Relaxed structures: IrPd3As8

In IrPd3As8, one As atom in 16 (next to 1 As and 3 Pd) was replaced by Si, P or Sb. All runs used one cell of 24 atoms, in which the atoms and the lattice relaxed.

IrPd3As8 (R-3), relaxed in HSE06:
{"group": "R-3", "cell": {"a": 8.422, "c": 10.438}, "sites": [["As", "6c", 0, 0, 0.3838], ["As", "18f", 0.0114, 0.7611, 0.8724], ["Ir", "3a", 0, 0, 0], ["Pd", "9e", 0, 0.5, 0]]}

Si substituting for As (next to 1 As and 3 Pd) in IrPd3As8 (R-3), 1 in 16, relaxed in r2SCAN:
{"group": "R3", "cell": {"a": 8.46, "c": 20.95}, "sites": [["As", "3a", 0, 0, 0.3059], ["As", "3a", 0, 0, 0.6932], ["As", "3a", 0, 0, 0.8087], ["As", "9b", 0.0097, 0.2498, 0.5636], ["As", "9b", 0.0127, 0.2484, 0.0641], ["As", "9b", 0.0945, 0.6788, 0.6022], ["As", "9b", 0.0949, 0.6788, 0.1031], ["Ir", "3a", 0, 0, 0.5002], ["Ir", "3a", 0, 0, 0.9991], ["Pd", "9b", 0.1668, 0.3339, 0.3338], ["Pd", "9b", 0.1699, 0.8301, 0.8335], ["Si", "3a", 0, 0, 0.1921]]}

Si substituting for As (next to 1 As and 3 Pd) in IrPd3As8 (R-3), 1 in 16, relaxed in PBEsol:
{"group": "R3", "cell": {"a": 8.402, "c": 20.803}, "sites": [["As", "3a", 0, 0, 0.1902], ["As", "3a", 0, 0, 0.3074], ["As", "3a", 0, 0, 0.6938], ["As", "9b", 0.0102, 0.76, 0.5634], ["As", "9b", 0.0104, 0.7593, 0.0644], ["As", "9b", 0.0914, 0.4171, 0.1031], ["As", "9b", 0.0958, 0.4184, 0.6027], ["Ir", "3a", 0, 0, 0.001], ["Ir", "3a", 0, 0, 0.4997], ["Pd", "9b", 0.0005, 0.5, 0.9995], ["Pd", "9b", 0.0058, 0.503, 0.4999], ["Si", "3a", 0, 0, 0.809]]}

Si substituting for As (next to 1 As and 3 Pd) in IrPd3As8 (R-3), 1 in 16, relaxed in HSE06:
{"group": "R3", "cell": {"a": 8.413, "c": 20.845}, "sites": [["As", "3a", 0, 0, 0.1909], ["As", "3a", 0, 0, 0.3071], ["As", "3a", 0, 0, 0.6938], ["As", "9b", 0.0114, 0.7611, 0.5636], ["As", "9b", 0.0117, 0.7608, 0.0647], ["As", "9b", 0.0925, 0.4171, 0.103], ["As", "9b", 0.0973, 0.4185, 0.6025], ["Ir", "3a", 0, 0, 0.0009], ["Ir", "3a", 0, 0, 0.4998], ["Pd", "9b", 0.0005, 0.5001, 0.9995], ["Pd", "9b", 0.0058, 0.503, 0.4999], ["Si", "3a", 0, 0, 0.8082]]}

P substituting for As (next to 1 As and 3 Pd) in IrPd3As8 (R-3), 1 in 16, relaxed in r2SCAN:
{"group": "R3", "cell": {"a": 8.431, "c": 21.007}, "sites": [["As", "3a", 0, 0, 0.1909], ["As", "3a", 0, 0, 0.3065], ["As", "3a", 0, 0, 0.696], ["As", "9b", 0.0119, 0.7614, 0.564], ["As", "9b", 0.0119, 0.7609, 0.0639], ["As", "9b", 0.0946, 0.4169, 0.1028], ["As", "9b", 0.0955, 0.4168, 0.6029], ["Ir", "3a", 0, 0, 0.0003], ["Ir", "3a", 0, 0, 0.5002], ["P", "3a", 0, 0, 0.8073], ["Pd", "9b", 0.0001, 0.4999, 0.0001], ["Pd", "9b", 0.0074, 0.5039, 0.4993]]}

P substituting for As (next to 1 As and 3 Pd) in IrPd3As8 (R-3), 1 in 16, relaxed in PBEsol:
{"group": "R3", "cell": {"a": 8.368, "c": 20.88}, "sites": [["As", "3a", 0, 0, 0.19], ["As", "3a", 0, 0, 0.307], ["As", "3a", 0, 0, 0.6955], ["As", "9b", 0.0098, 0.7596, 0.564], ["As", "9b", 0.0098, 0.7591, 0.0638], ["As", "9b", 0.0928, 0.4173, 0.1029], ["As", "9b", 0.0938, 0.4172, 0.6029], ["Ir", "3a", 0, 0, 0.0004], ["Ir", "3a", 0, 0, 0.5002], ["P", "3a", 0, 0, 0.8081], ["Pd", "9b", 0.0078, 0.5041, 0.4993], ["Pd", "9b", 0.1665, 0.3334, 0.3334]]}

P substituting for As (next to 1 As and 3 Pd) in IrPd3As8 (R-3), 1 in 16, relaxed in HSE06:
{"group": "R3", "cell": {"a": 8.376, "c": 20.927}, "sites": [["As", "3a", 0, 0, 0.1906], ["As", "3a", 0, 0, 0.3067], ["As", "3a", 0, 0, 0.696], ["As", "9b", 0.011, 0.7608, 0.5641], ["As", "9b", 0.0111, 0.7603, 0.064], ["As", "9b", 0.0941, 0.4172, 0.1027], ["As", "9b", 0.095, 0.4172, 0.6027], ["Ir", "3a", 0, 0, 0.0003], ["Ir", "3a", 0, 0, 0.5001], ["P", "3a", 0, 0, 0.8076], ["Pd", "9b", 0.0071, 0.5038, 0.4993], ["Pd", "9b", 0.1665, 0.3334, 0.3335]]}

Sb substituting for As (next to 1 As and 3 Pd) in IrPd3As8 (R-3), 1 in 16, relaxed in r2SCAN:
{"group": "R3", "cell": {"a": 8.545, "c": 20.949}, "sites": [["As", "3a", 0, 0, 0.1941], ["As", "3a", 0, 0, 0.3097], ["As", "3a", 0, 0, 0.685], ["As", "9b", 0.0125, 0.7628, 0.0638], ["As", "9b", 0.0127, 0.7619, 0.5633], ["As", "9b", 0.0945, 0.4154, 0.6034], ["As", "9b", 0.0962, 0.4157, 0.1031], ["Ir", "3a", 0, 0, 0.4999], ["Ir", "3a", 0, 0, 0.9999], ["Pd", "9b", 0.0009, 0.5007, 0.9997], ["Pd", "9b", 0.1706, 0.3421, 0.8345], ["Sb", "3a", 0, 0, 0.808]]}

Sb substituting for As (next to 1 As and 3 Pd) in IrPd3As8 (R-3), 1 in 16, relaxed in PBEsol:
{"group": "R3", "cell": {"a": 8.495, "c": 20.75}, "sites": [["As", "3a", 0, 0, 0.3161], ["As", "3a", 0, 0, 0.6891], ["As", "3a", 0, 0, 0.8065], ["As", "9b", 0.0106, 0.2514, 0.0631], ["As", "9b", 0.0123, 0.251, 0.5633], ["As", "9b", 0.0936, 0.6776, 0.1035], ["As", "9b", 0.0944, 0.6773, 0.6032], ["Ir", "3a", 0, 0, 0.0003], ["Ir", "3a", 0, 0, 0.5], ["Pd", "9b", 0.0093, 0.5041, 0.4989], ["Pd", "9b", 0.1668, 0.8325, 0.3334], ["Sb", "3a", 0, 0, 0.1915]]}

Sb substituting for As (next to 1 As and 3 Pd) in IrPd3As8 (R-3), 1 in 16, relaxed in HSE06:
{"group": "R3", "cell": {"a": 8.499, "c": 20.821}, "sites": [["As", "3a", 0, 0, 0.3155], ["As", "3a", 0, 0, 0.6898], ["As", "3a", 0, 0, 0.8061], ["As", "9b", 0.0118, 0.2513, 0.0633], ["As", "9b", 0.0132, 0.2509, 0.5635], ["As", "9b", 0.0948, 0.6788, 0.1033], ["As", "9b", 0.0955, 0.6785, 0.6029], ["Ir", "3a", 0, 0, 0.0001], ["Ir", "3a", 0, 0, 0.5], ["Pd", "9b", 0.0088, 0.5039, 0.4989], ["Pd", "9b", 0.1668, 0.8325, 0.3336], ["Sb", "3a", 0, 0, 0.1919]]}
